Relaxed structures from a DFT study of these cases:
- the Σ3 (111)[1-10] symmetric tilt grain boundary in bcc Mo; pulled along its normal at 0 K with the lateral lattice held, 30-site bicrystal 4.5 Å across at its narrowest with boundaries 14 Å apart
- a perfect crystal of bcc Mo; pulled normal to (111) at 0 K with the lateral lattice held and no shear, in its smallest cell

They can include metastable forms, forms that only their symmetry keeps from distorting, and reference structures, such as a clean host or a free molecule. Many lattices were held, and may come from another functional. Learned potentials proposed many of the starting structures, and made any amorphous part.

A periodic cell (30 Mo atoms), relaxed in RPBE with the lattice held, which leaves a tensile stress of 34.1 GPa along z:
30
Lattice="4.4933 0 0 2.2466 3.8913 0 0 0 33.9343" pbc="T T T"
Mo 3.325 1.949 0.003
Mo 1.114 0.648 1.451
Mo 5.614 3.241 2.59
Mo 3.364 1.945 3.667
Mo 1.116 0.647 4.718
Mo 5.61 3.242 5.804
Mo 3.366 1.944 6.851
Mo 1.119 0.648 7.95
Mo 5.613 3.242 9.006
Mo 3.366 1.944 10.106
Mo 1.118 0.647 11.151
Mo 5.611 3.241 12.239
Mo 3.365 1.944 13.287
Mo 1.121 0.648 14.366
Mo 5.611 3.241 15.502
Mo 3.335 1.944 16.976
Mo 5.608 3.243 18.418
Mo 1.119 0.649 19.556
Mo 3.362 1.946 20.634
Mo 5.608 3.243 21.685
Mo 1.114 0.649 22.769
Mo 3.363 1.946 23.817
Mo 5.609 3.243 24.915
Mo 1.116 0.648 25.972
Mo 3.363 1.946 27.071
Mo 5.608 3.243 28.116
Mo 1.114 0.649 29.204
Mo 3.362 1.945 30.254
Mo 5.613 3.242 31.332
Mo 1.115 0.648 32.47

A periodic cell (1 Mo atom), relaxed in r2SCAN with the lattice held, which leaves a tensile stress of 0.1 GPa along z:
1
Lattice="-2.2311 -1.2881 0.9108 2.2311 -1.2881 0.9108 0 2.5762 0.9108" pbc="T T T"
Mo 0 0 0

A periodic cell (1 Mo atom), relaxed in r2SCAN with the lattice held, which leaves a tensile stress of 11.1 GPa along z:
1
Lattice="-2.2311 -1.2881 0.9381 2.2311 -1.2881 0.9381 0 2.5762 0.9381" pbc="T T T"
Mo 0 0 0

A periodic cell (1 Mo atom), relaxed in r2SCAN with the lattice held, which leaves a tensile stress of 19.6 GPa along z:
1
Lattice="-2.2311 -1.2881 0.9655 2.2311 -1.2881 0.9655 0 2.5762 0.9655" pbc="T T T"
Mo 0 0 0

A periodic cell (1 Mo atom), relaxed in r2SCAN with the lattice held, which leaves a tensile stress of 26.0 GPa along z:
1
Lattice="-2.2311 -1.2881 0.9928 2.2311 -1.2881 0.9928 0 2.5762 0.9928" pbc="T T T"
Mo 0 0 0

A periodic cell (1 Mo atom), relaxed in r2SCAN with the lattice held, which leaves a tensile stress of 31.0 GPa along z:
1
Lattice="-2.2311 -1.2881 1.0201 2.2311 -1.2881 1.0201 0 2.5762 1.0201" pbc="T T T"
Mo 0 0 0

A periodic cell (1 Mo atom), relaxed in r2SCAN with the lattice held, which leaves a tensile stress of 35.1 GPa along z:
1
Lattice="-2.2311 -1.2881 1.0474 2.2311 -1.2881 1.0474 0 2.5762 1.0474" pbc="T T T"
Mo 0 0 0

A periodic cell (1 Mo atom), relaxed in r2SCAN with the lattice held, which leaves a tensile stress of 38.3 GPa along z:
1
Lattice="-2.2311 -1.2881 1.0748 2.2311 -1.2881 1.0748 0 2.5762 1.0748" pbc="T T T"
Mo 0 0 0

A periodic cell (1 Mo atom), relaxed in r2SCAN with the lattice held, which leaves a tensile stress of 40.8 GPa along z:
1
Lattice="-2.2311 -1.2881 1.1021 2.2311 -1.2881 1.1021 0 2.5762 1.1021" pbc="T T T"
Mo 0 0 0

A periodic cell (1 Mo atom), relaxed in r2SCAN with the lattice held, which leaves a tensile stress of 42.8 GPa along z:
1
Lattice="-2.2311 -1.2881 1.1294 2.2311 -1.2881 1.1294 0 2.5762 1.1294" pbc="T T T"
Mo 0 0 0

A periodic cell (1 Mo atom), relaxed in r2SCAN with the lattice held, which leaves a tensile stress of 44.3 GPa along z:
1
Lattice="-2.2311 -1.2881 1.1567 2.2311 -1.2881 1.1567 0 2.5762 1.1567" pbc="T T T"
Mo 0 0 0

A periodic cell (1 Mo atom), relaxed in r2SCAN with the lattice held, which leaves a tensile stress of 45.2 GPa along z:
1
Lattice="-2.2311 -1.2881 1.1841 2.2311 -1.2881 1.1841 0 2.5762 1.1841" pbc="T T T"
Mo 0 0 0

A periodic cell (1 Mo atom), relaxed in r2SCAN with the lattice held, which leaves a tensile stress of 45.4 GPa along z:
1
Lattice="-2.2311 -1.2881 1.2114 2.2311 -1.2881 1.2114 0 2.5762 1.2114" pbc="T T T"
Mo 0 0 0

A periodic cell (1 Mo atom), relaxed in r2SCAN with the lattice held, which leaves a tensile stress of 45.0 GPa along z:
1
Lattice="-2.2311 -1.2881 1.2387 2.2311 -1.2881 1.2387 0 2.5762 1.2387" pbc="T T T"
Mo 0 0 0

A periodic cell (1 Mo atom), relaxed in r2SCAN with the lattice held, which leaves a tensile stress of 44.8 GPa along z:
1
Lattice="-2.2311 -1.2881 1.266 2.2311 -1.2881 1.266 0 2.5762 1.266" pbc="T T T"
Mo 0 0 0

A periodic cell (1 Mo atom), relaxed in r2SCAN with the lattice held, which leaves a tensile stress of 44.7 GPa along z:
1
Lattice="-2.2311 -1.2881 1.2934 2.2311 -1.2881 1.2934 0 2.5762 1.2934" pbc="T T T"
Mo 0 0 0

A periodic cell (1 Mo atom), relaxed in r2SCAN with the lattice held, which leaves a tensile stress of 45.2 GPa along z:
1
Lattice="-2.2311 -1.2881 1.2251 2.2311 -1.2881 1.2251 0 2.5762 1.2251" pbc="T T T"
Mo 0 0 0

A periodic cell (1 Mo atom), relaxed in r2SCAN with the lattice held, which leaves a tensile stress of 45.3 GPa along z:
1
Lattice="-2.2311 -1.2881 1.2182 2.2311 -1.2881 1.2182 0 2.5762 1.2182" pbc="T T T"
Mo 0 0 0

A periodic cell (1 Mo atom), relaxed in PBEsol with the lattice held, which leaves a tensile stress of 0.0 GPa along z:
1
Lattice="-2.2146 -1.2786 0.9041 2.2146 -1.2786 0.9041 0 2.5572 0.9041" pbc="T T T"
Mo 0 0 0

A periodic cell (1 Mo atom), relaxed in PBEsol with the lattice held, which leaves a tensile stress of 11.4 GPa along z:
1
Lattice="-2.2146 -1.2786 0.9312 2.2146 -1.2786 0.9312 0 2.5572 0.9312" pbc="T T T"
Mo 0 0 0

A periodic cell (1 Mo atom), relaxed in PBEsol with the lattice held, which leaves a tensile stress of 20.3 GPa along z:
1
Lattice="-2.2146 -1.2786 0.9583 2.2146 -1.2786 0.9583 0 2.5572 0.9583" pbc="T T T"
Mo 0 0 0

A periodic cell (1 Mo atom), relaxed in PBEsol with the lattice held, which leaves a tensile stress of 26.7 GPa along z:
1
Lattice="-2.2146 -1.2786 0.9855 2.2146 -1.2786 0.9855 0 2.5572 0.9855" pbc="T T T"
Mo 0 0 0

A periodic cell (1 Mo atom), relaxed in PBEsol with the lattice held, which leaves a tensile stress of 31.9 GPa along z:
1
Lattice="-2.2146 -1.2786 1.0126 2.2146 -1.2786 1.0126 0 2.5572 1.0126" pbc="T T T"
Mo 0 0 0

A periodic cell (1 Mo atom), relaxed in PBEsol with the lattice held, which leaves a tensile stress of 36.2 GPa along z:
1
Lattice="-2.2146 -1.2786 1.0397 2.2146 -1.2786 1.0397 0 2.5572 1.0397" pbc="T T T"
Mo 0 0 0

A periodic cell (1 Mo atom), relaxed in PBEsol with the lattice held, which leaves a tensile stress of 39.5 GPa along z:
1
Lattice="-2.2146 -1.2786 1.0668 2.2146 -1.2786 1.0668 0 2.5572 1.0668" pbc="T T T"
Mo 0 0 0

A periodic cell (1 Mo atom), relaxed in PBEsol with the lattice held, which leaves a tensile stress of 41.9 GPa along z:
1
Lattice="-2.2146 -1.2786 1.094 2.2146 -1.2786 1.094 0 2.5572 1.094" pbc="T T T"
Mo 0 0 0

A periodic cell (1 Mo atom), relaxed in PBEsol with the lattice held, which leaves a tensile stress of 43.9 GPa along z:
1
Lattice="-2.2146 -1.2786 1.1211 2.2146 -1.2786 1.1211 0 2.5572 1.1211" pbc="T T T"
Mo 0 0 0

A periodic cell (1 Mo atom), relaxed in PBEsol with the lattice held, which leaves a tensile stress of 45.4 GPa along z:
1
Lattice="-2.2146 -1.2786 1.1482 2.2146 -1.2786 1.1482 0 2.5572 1.1482" pbc="T T T"
Mo 0 0 0

A periodic cell (1 Mo atom), relaxed in PBEsol with the lattice held, which leaves a tensile stress of 45.7 GPa along z:
1
Lattice="-2.2146 -1.2786 1.2296 2.2146 -1.2786 1.2296 0 2.5572 1.2296" pbc="T T T"
Mo 0 0 0

A periodic cell (1 Mo atom), relaxed in PBEsol with the lattice held, which leaves a tensile stress of 45.7 GPa along z:
1
Lattice="-2.2146 -1.2786 1.2567 2.2146 -1.2786 1.2567 0 2.5572 1.2567" pbc="T T T"
Mo 0 0 0

A periodic cell (1 Mo atom), relaxed in PBEsol with the lattice held, which leaves a tensile stress of 46.1 GPa along z:
1
Lattice="-2.2146 -1.2786 1.1889 2.2146 -1.2786 1.1889 0 2.5572 1.1889" pbc="T T T"
Mo 0 0 0

A periodic cell (1 Mo atom), relaxed in PBEsol with the lattice held, which leaves a tensile stress of 46.0 GPa along z:
1
Lattice="-2.2146 -1.2786 1.1957 2.2146 -1.2786 1.1957 0 2.5572 1.1957" pbc="T T T"
Mo 0 0 0

A periodic cell (1 Mo atom), relaxed in RPBE with the lattice held, which leaves a tensile stress of 0.1 GPa along z:
1
Lattice="-2.2466 -1.2971 0.9172 2.2466 -1.2971 0.9172 0 2.5942 0.9172" pbc="T T T"
Mo 0 0 0

A periodic cell (1 Mo atom), relaxed in RPBE with the lattice held, which leaves a tensile stress of 10.2 GPa along z:
1
Lattice="-2.2466 -1.2971 0.9447 2.2466 -1.2971 0.9447 0 2.5942 0.9447" pbc="T T T"
Mo 0 0 0

A periodic cell (1 Mo atom), relaxed in RPBE with the lattice held, which leaves a tensile stress of 18.0 GPa along z:
1
Lattice="-2.2466 -1.2971 0.9722 2.2466 -1.2971 0.9722 0 2.5942 0.9722" pbc="T T T"
Mo 0 0 0

A periodic cell (1 Mo atom), relaxed in RPBE with the lattice held, which leaves a tensile stress of 23.7 GPa along z:
1
Lattice="-2.2466 -1.2971 0.9997 2.2466 -1.2971 0.9997 0 2.5942 0.9997" pbc="T T T"
Mo 0 0 0

A periodic cell (1 Mo atom), relaxed in RPBE with the lattice held, which leaves a tensile stress of 28.3 GPa along z:
1
Lattice="-2.2466 -1.2971 1.0273 2.2466 -1.2971 1.0273 0 2.5942 1.0273" pbc="T T T"
Mo 0 0 0

A periodic cell (1 Mo atom), relaxed in RPBE with the lattice held, which leaves a tensile stress of 32.0 GPa along z:
1
Lattice="-2.2466 -1.2971 1.0548 2.2466 -1.2971 1.0548 0 2.5942 1.0548" pbc="T T T"
Mo 0 0 0

A periodic cell (1 Mo atom), relaxed in RPBE with the lattice held, which leaves a tensile stress of 34.9 GPa along z:
1
Lattice="-2.2466 -1.2971 1.0823 2.2466 -1.2971 1.0823 0 2.5942 1.0823" pbc="T T T"
Mo 0 0 0

A periodic cell (1 Mo atom), relaxed in RPBE with the lattice held, which leaves a tensile stress of 37.0 GPa along z:
1
Lattice="-2.2466 -1.2971 1.1098 2.2466 -1.2971 1.1098 0 2.5942 1.1098" pbc="T T T"
Mo 0 0 0

A periodic cell (1 Mo atom), relaxed in RPBE with the lattice held, which leaves a tensile stress of 38.6 GPa along z:
1
Lattice="-2.2466 -1.2971 1.1373 2.2466 -1.2971 1.1373 0 2.5942 1.1373" pbc="T T T"
Mo 0 0 0

A periodic cell (1 Mo atom), relaxed in RPBE with the lattice held, which leaves a tensile stress of 39.9 GPa along z:
1
Lattice="-2.2466 -1.2971 1.1648 2.2466 -1.2971 1.1648 0 2.5942 1.1648" pbc="T T T"
Mo 0 0 0

A periodic cell (1 Mo atom), relaxed in RPBE with the lattice held, which leaves a tensile stress of 40.3 GPa along z:
1
Lattice="-2.2466 -1.2971 1.2199 2.2466 -1.2971 1.2199 0 2.5942 1.2199" pbc="T T T"
Mo 0 0 0

A periodic cell (1 Mo atom), relaxed in RPBE with the lattice held, which leaves a tensile stress of 40.1 GPa along z:
1
Lattice="-2.2466 -1.2971 1.2474 2.2466 -1.2971 1.2474 0 2.5942 1.2474" pbc="T T T"
Mo 0 0 0

A periodic cell (1 Mo atom), relaxed in RPBE with the lattice held, which leaves a tensile stress of 40.0 GPa along z:
1
Lattice="-2.2466 -1.2971 1.2749 2.2466 -1.2971 1.2749 0 2.5942 1.2749" pbc="T T T"
Mo 0 0 0

A periodic cell (1 Mo atom), relaxed in RPBE with the lattice held, which leaves a tensile stress of 40.5 GPa along z:
1
Lattice="-2.2466 -1.2971 1.2061 2.2466 -1.2971 1.2061 0 2.5942 1.2061" pbc="T T T"
Mo 0 0 0

A periodic cell (1 Mo atom), relaxed in RPBE with the lattice held, which leaves a tensile stress of 40.4 GPa along z:
1
Lattice="-2.2466 -1.2971 1.213 2.2466 -1.2971 1.213 0 2.5942 1.213" pbc="T T T"
Mo 0 0 0
